Relaxed structures: Pnma TiSi(110) on Fm-3m HfB12(110)

1 cell of TiSi(110) on 1 of HfB12(110), with [001] along [1-10]; the film is strained by +4.4% and −1.1% in the plane and −0.7% along its normal. The learned potential PET-MAD placed the film on the substrate, for up to three pairs of terminations. DFT then relaxed up to 6 Å on each side of the interface, with the rest of the substrate held and the rest of the film rigid, and the same atoms of each slab alone.

The interface (48 B, 4 Hf, 16 Si and 16 Ti atoms), relaxed in r2SCAN+rVV10:
84
Lattice="5.2068 0 0 0 7.3636 0 0 0 35.84" pbc="T T F"
B 4.588 2.184 6.848
B 0.958 2.848 6.805
B 0.966 4.519 6.8
B 4.606 5.2 6.839
B 2.17 7.362 6.805
B 3.557 0.953 7.209
B 3.558 6.418 7.197
B 1.786 1.474 7.47
B 4.828 3.688 7.542
B 1.796 5.884 7.48
B 0.968 7.361 8.165
B 4.478 7.361 8.341
Hf 2.622 3.681 8.606
B 3.503 1.242 9.169
B 1.746 1.273 9.234
B 5.108 3.683 9.239
B 1.748 6.088 9.236
B 3.5 6.12 9.166
B 2.603 -0.001 10.087
B 0.878 2.441 10.073
B 4.319 2.39 10.093
B 0.876 4.924 10.075
B 4.315 4.973 10.09
Hf 0 0 10.964
B 1.768 3.682 10.964
B 3.439 3.682 10.964
B 2.608 0 11.766
B 0.876 2.438 11.843
B 0.871 4.932 11.839
B 4.308 2.434 11.857
B 4.301 4.931 11.856
B 1.703 6.119 12.65
B 1.71 1.254 12.655
B 3.469 1.256 12.661
B 0 3.686 12.733
B 3.463 6.102 12.674
Hf 2.624 3.74 13.416
B 0.825 7.361 13.51
B 4.342 7.353 13.514
B 3.467 1.228 14.448
B 0.007 3.696 14.396
B 1.703 6.124 14.448
B 1.703 1.211 14.463
B 3.485 6.103 14.465
B 0.865 2.414 15.341
B 4.313 2.435 15.264
B 4.356 4.946 15.369
B 0.848 4.968 15.364
B 2.602 7.294 15.406
Hf 5.185 7.347 15.773
B 1.714 3.772 16.206
B 3.56 3.729 16.301
Ti 2.552 1.714 16.723
Si 5.062 2.341 17.25
Ti 5.196 4.91 17.663
Si 2.598 4.153 18.125
Si 0.01 0.009 18.414
Ti 2.531 6.7 18.75
Ti 1.192 2.194 19.406
Si 3.693 1.516 19.548
Si 1.107 4.668 19.981
Ti 3.791 3.956 20.424
Ti 5.078 6.755 20.852
Si 2.573 6.054 21.252
Si 5.136 1.844 21.549
Ti 2.475 1.143 21.914
Ti 1.175 3.948 22.439
Si 3.688 3.236 22.836
Si 1.087 6.404 23.123
Ti 3.782 5.69 23.519
Ti 5.075 1.119 23.991
Si 2.577 0.404 24.393
Si 5.193 3.563 24.668
Ti 2.486 2.844 25.11
Ti 1.187 5.65 25.58
Si 3.738 4.944 25.935
Si 1.09 0.756 26.234
Ti 3.787 0.028 26.628
Ti 5.034 2.788 27.066
Si 2.466 2.085 27.699
Ti 2.447 4.622 28.037
Si 5.09 5.153 27.997
Ti 1.174 7.254 28.558
Si 3.764 6.734 29.138

The slab of Fm-3m HfB12(110) alone (48 B and 4 Hf atoms), relaxed in r2SCAN+rVV10:
52
Lattice="5.2068 0 0 0 7.3636 0 0 0 22.4" pbc="T T F"
B 4.588 2.184 6.735
B 0.958 2.848 6.692
B 0.966 4.519 6.688
B 4.606 5.2 6.726
B 2.17 7.362 6.692
B 3.557 0.953 7.097
B 3.558 6.418 7.085
B 1.786 1.474 7.358
B 4.828 3.688 7.43
B 1.796 5.884 7.367
B 0.968 7.361 8.052
B 4.478 7.361 8.229
Hf 2.622 3.681 8.494
B 3.503 1.242 9.056
B 1.746 1.273 9.121
B 5.108 3.683 9.127
B 1.748 6.088 9.124
B 3.5 6.12 9.054
B 2.603 -0.001 9.974
B 0.878 2.441 9.96
B 4.319 2.39 9.98
B 0.876 4.924 9.963
B 4.315 4.973 9.978
Hf 0 0 10.852
B 1.768 3.682 10.852
B 3.439 3.682 10.852
B 2.63 0.001 11.656
B 0.863 2.457 11.744
B 0.862 4.907 11.744
B 4.297 2.431 11.757
B 4.296 4.933 11.756
B 1.736 1.266 12.519
B 1.736 6.099 12.517
B 3.49 1.259 12.612
B 3.49 6.106 12.611
B 5.145 3.682 12.679
Hf 2.549 3.686 13.206
B 0.933 0 13.416
B 4.454 0 13.375
B 1.826 1.321 14.281
B 1.826 6.042 14.279
B 4.982 3.681 14.399
B 3.574 1.029 14.462
B 3.574 6.332 14.461
B 0.928 2.481 15.206
B 0.932 4.876 15.197
B 4.506 2.268 15.338
B 4.508 5.092 15.337
B 2.433 7.363 15.258
B 3.613 3.682 15.62
B 2.01 3.673 15.726
Hf 0.201 7.36 15.678

The strained slab of Pnma TiSi(110) alone (16 Si and 16 Ti atoms), relaxed in r2SCAN+rVV10:
32
Lattice="5.2068 0 0 0 7.3636 0 0 0 25.6" pbc="T T F"
Si 1.186 2.84 6.62
Ti 3.814 2.3 7.192
Si 2.527 4.421 7.74
Ti 5.077 4.938 7.711
Si 5.117 0.106 8.066
Ti 2.483 6.772 8.68
Ti 1.23 2.173 9.119
Si 3.737 1.447 9.522
Si 1.178 4.635 9.815
Ti 3.832 3.93 10.167
Ti 5.121 6.731 10.657
Si 2.609 6.02 11.101
Si 5.201 1.836 11.363
Ti 2.501 1.126 11.762
Ti 1.205 3.93 12.261
Si 3.718 3.217 12.658
Si 1.117 6.386 12.944
Ti 3.812 5.672 13.341
Ti 5.105 1.1 13.813
Si 2.607 0.386 14.215
Si 0.016 3.545 14.49
Ti 2.516 2.826 14.931
Ti 1.216 5.632 15.402
Si 3.768 4.925 15.757
Si 1.12 0.738 16.055
Ti 3.817 0.01 16.45
Ti 5.064 2.769 16.888
Si 2.496 2.067 17.521
Si 5.12 5.135 17.819
Ti 2.477 4.604 17.859
Ti 1.204 7.236 18.38
Si 3.794 6.716 18.96

The interface (48 B, 4 Hf, 16 Si and 16 Ti atoms), relaxed in r2SCAN+rVV10:
84
Lattice="5.2068 0 0 0 7.3636 0 0 0 35.84" pbc="T T F"
B 0.966 4.519 7.046
B 4.588 2.184 7.094
B 0.958 2.848 7.051
B 4.606 5.2 7.085
B 2.17 7.362 7.051
B 3.558 6.418 7.444
B 3.557 0.953 7.455
B 1.786 1.474 7.717
B 1.796 5.884 7.726
B 4.828 3.688 7.788
B 0.968 7.361 8.411
B 4.478 7.361 8.588
Hf 2.622 3.681 8.852
B 3.503 1.242 9.415
B 3.5 6.12 9.412
B 1.746 1.273 9.48
B 5.108 3.683 9.485
B 1.748 6.088 9.482
B 2.603 -0.001 10.333
B 0.878 2.441 10.319
B 4.319 2.39 10.339
B 0.876 4.924 10.321
B 4.315 4.973 10.336
Hf 0 0 11.21
B 1.768 3.682 11.21
B 3.439 3.682 11.21
B 2.601 7.36 12.018
B 0.863 2.429 12.081
B 4.297 2.424 12.1
B 0.867 4.931 12.084
B 4.298 4.939 12.099
B 1.693 1.24 12.888
B 3.459 1.254 12.917
B 1.696 6.113 12.904
B 3.465 6.105 12.925
B 5.19 3.681 12.967
Hf 2.627 3.723 13.7
B 0.821 7.349 13.786
B 4.337 7.35 13.787
B 0.011 3.687 14.626
B 1.697 1.24 14.677
B 3.471 1.252 14.702
B 1.703 6.093 14.702
B 3.488 6.083 14.714
B 4.296 2.476 15.538
B 0.868 2.442 15.555
B 0.843 4.935 15.622
B 4.364 4.913 15.614
B 2.592 7.312 15.589
Hf 5.18 7.313 16.061
B 3.517 3.736 16.618
B 1.725 3.79 16.582
Ti 2.514 1.649 16.922
Si 5.15 2.272 17.497
Ti 0.003 4.871 18.021
Si 2.679 5.214 17.956
Ti 3.892 0.233 18.825
Si 1.258 7.047 18.798
Si 3.618 2.825 19.277
Ti 1.169 2.079 19.78
Ti 2.499 4.881 20.389
Si 5.184 4.178 20.613
Si 2.577 7.34 20.933
Ti 5.147 6.632 21.27
Ti 3.832 2.075 21.783
Si 1.143 1.369 22.205
Si 3.787 4.527 22.536
Ti 1.246 3.828 22.898
Ti 2.551 6.643 23.392
Si 0.042 5.931 23.788
Si 2.639 1.724 24.063
Ti 5.145 1.027 24.43
Ti 3.849 3.796 24.982
Si 1.193 3.098 25.36
Si 3.736 6.247 25.589
Ti 1.25 5.532 26.034
Ti 2.54 0.96 26.499
Si 5.203 0.275 26.845
Si 2.603 3.354 27.415
Ti 5.152 2.714 27.528
Ti 3.87 5.541 27.977
Si 1.156 4.81 28.599
Si 3.971 0.649 28.841
Ti 1.354 7.286 28.861

The strained slab of Pnma TiSi(110) alone (16 Si and 16 Ti atoms), relaxed in r2SCAN+rVV10:
32
Lattice="5.2068 0 0 0 7.3636 0 0 0 25.6" pbc="T T F"
Si 4.983 2.335 7.082
Ti 2.403 3.072 7.054
Si 2.612 5.539 7.329
Ti 5.088 4.81 7.928
Ti 3.826 0.282 8.386
Si 1.161 6.997 8.506
Si 3.766 2.725 9.079
Ti 1.228 2.046 9.394
Ti 2.504 4.815 9.905
Si 5.206 4.123 10.341
Si 2.549 7.27 10.563
Ti 5.095 6.587 10.95
Ti 3.812 1.992 11.489
Si 1.118 1.302 11.85
Si 3.72 4.47 12.172
Ti 1.205 3.756 12.556
Ti 2.51 6.571 13.05
Si 0 5.859 13.446
Si 2.598 1.652 13.72
Ti 5.104 0.955 14.088
Ti 3.808 3.724 14.639
Si 1.152 3.025 15.018
Si 3.695 6.174 15.246
Ti 1.209 5.46 15.691
Ti 2.499 0.888 16.157
Si 5.162 0.203 16.503
Si 2.562 3.282 17.072
Ti 5.112 2.642 17.186
Ti 3.829 5.469 17.634
Si 1.115 4.738 18.257
Si 3.93 0.576 18.499
Ti 1.313 7.214 18.518

The interface (48 B, 4 Hf, 16 Si and 16 Ti atoms), relaxed in r2SCAN+rVV10:
84
Lattice="5.2068 0 0 0 7.3636 0 0 0 35.84" pbc="T T F"
B 4.049 2.258 6.607
B 4.047 5.118 6.612
B 4.699 3.687 6.862
B 3.295 0.945 7.172
B 3.285 6.425 7.176
B 4.584 0 7.974
B 1.092 0.001 8.097
Hf 2.783 3.685 8.307
B 1.969 1.356 8.54
B 1.971 6.011 8.543
B 5.17 3.684 8.579
B 3.624 1.178 8.894
B 3.623 6.188 8.895
B 1.024 2.576 9.457
B 1.024 4.787 9.457
B 2.424 0.002 9.622
B 4.456 2.408 9.669
B 4.456 4.958 9.666
B 1.85 3.682 10.565
B 3.533 3.684 10.563
Hf 5.1 0.002 10.693
B 2.541 0 11.315
B 0.896 2.409 11.313
B 0.897 4.954 11.313
B 4.363 2.417 11.413
B 4.364 4.946 11.412
B 1.701 1.246 12.178
B 3.477 1.23 12.177
B 1.704 6.115 12.208
B 3.476 6.128 12.205
B 0.056 3.68 12.288
B 0.822 0.007 13.066
Hf 2.656 3.706 13.092
B 4.351 7.363 13.095
B 1.7 1.252 13.923
B 3.463 1.272 13.926
B 0.058 3.681 13.981
B 3.458 6.121 14.01
B 1.697 6.162 13.99
B 4.299 4.917 14.818
B 2.611 0.043 14.876
B 0.847 2.35 14.86
B 4.298 2.369 14.885
B 0.818 5.039 14.854
Hf 0.02 0.078 15.488
B 1.691 3.734 15.653
B 3.379 3.681 15.712
B 2.549 0.632 16.512
B 1.538 2.142 16.468
B 3.55 2.095 16.602
B 4.242 4.879 16.612
B 0.86 5.05 16.594
Ti 2.461 3.855 17.784
Si 2.313 6.375 17.826
Si 0.057 2.732 17.9
Ti 4.955 5.471 18.556
Ti 3.584 1.034 18.86
Si 0.882 0.372 19.306
Si 3.688 3.43 19.822
Ti 1.105 2.794 20.195
Ti 2.392 5.595 20.515
Si 5.105 4.889 21.024
Si 2.425 0.667 21.229
Ti 4.968 7.341 21.657
Ti 3.702 2.739 22.212
Si 1 2.036 22.584
Si 3.594 5.227 22.85
Ti 1.073 4.508 23.257
Ti 2.377 7.323 23.751
Si 5.075 6.611 24.147
Si 2.466 2.404 24.421
Ti 4.971 1.706 24.788
Ti 3.675 4.476 25.34
Si 1.02 3.777 25.719
Si 3.562 6.926 25.947
Ti 1.077 6.211 26.392
Ti 2.366 1.64 26.857
Si 5.029 0.954 27.204
Si 2.43 4.034 27.773
Ti 4.979 3.394 27.887
Ti 3.697 6.221 28.335
Si 0.982 5.489 28.958
Ti 1.18 0.602 29.22
Si 3.797 1.328 29.2

The slab of Fm-3m HfB12(110) alone (48 B and 4 Hf atoms), relaxed in r2SCAN+rVV10:
52
Lattice="5.2068 0 0 0 7.3636 0 0 0 24" pbc="T T F"
B 4.049 2.258 6.807
B 4.047 5.118 6.812
B 4.699 3.687 7.062
B 3.295 0.945 7.372
B 3.285 6.425 7.376
B 4.584 0 8.174
B 1.092 0.001 8.297
Hf 2.783 3.685 8.507
B 1.969 1.356 8.74
B 1.971 6.011 8.743
B 5.17 3.684 8.779
B 3.624 1.178 9.094
B 3.623 6.188 9.095
B 1.024 2.576 9.657
B 1.024 4.787 9.657
B 2.424 0.002 9.822
B 4.456 2.408 9.869
B 4.456 4.958 9.866
B 1.85 3.682 10.765
B 3.533 3.684 10.763
Hf 5.1 0.002 10.893
B 2.541 0 11.514
B 0.896 2.409 11.513
B 0.897 4.954 11.513
B 4.363 2.417 11.613
B 4.364 4.946 11.612
B 3.458 1.234 12.365
B 3.459 6.131 12.364
B 1.691 1.257 12.452
B 0.098 3.682 12.482
B 1.692 6.107 12.451
Hf 2.748 3.682 13.085
B 0.762 0 13.269
B 4.283 0 13.278
B 3.358 1.275 14.126
B 3.358 6.089 14.125
B 0.168 3.682 14.17
B 1.602 1.152 14.299
B 1.602 6.212 14.298
B 4.216 2.464 14.91
B 4.216 4.9 14.91
B 2.614 0 15.195
B 0.649 2.335 15.221
B 0.649 5.029 15.221
Hf 5.108 0 15.534
B 1.572 3.682 15.607
B 3.237 3.682 15.758
B 4.467 2.771 16.661
B 4.468 4.594 16.661
B 3.049 0.001 16.897
B 3.652 1.462 17.172
B 3.651 5.902 17.171
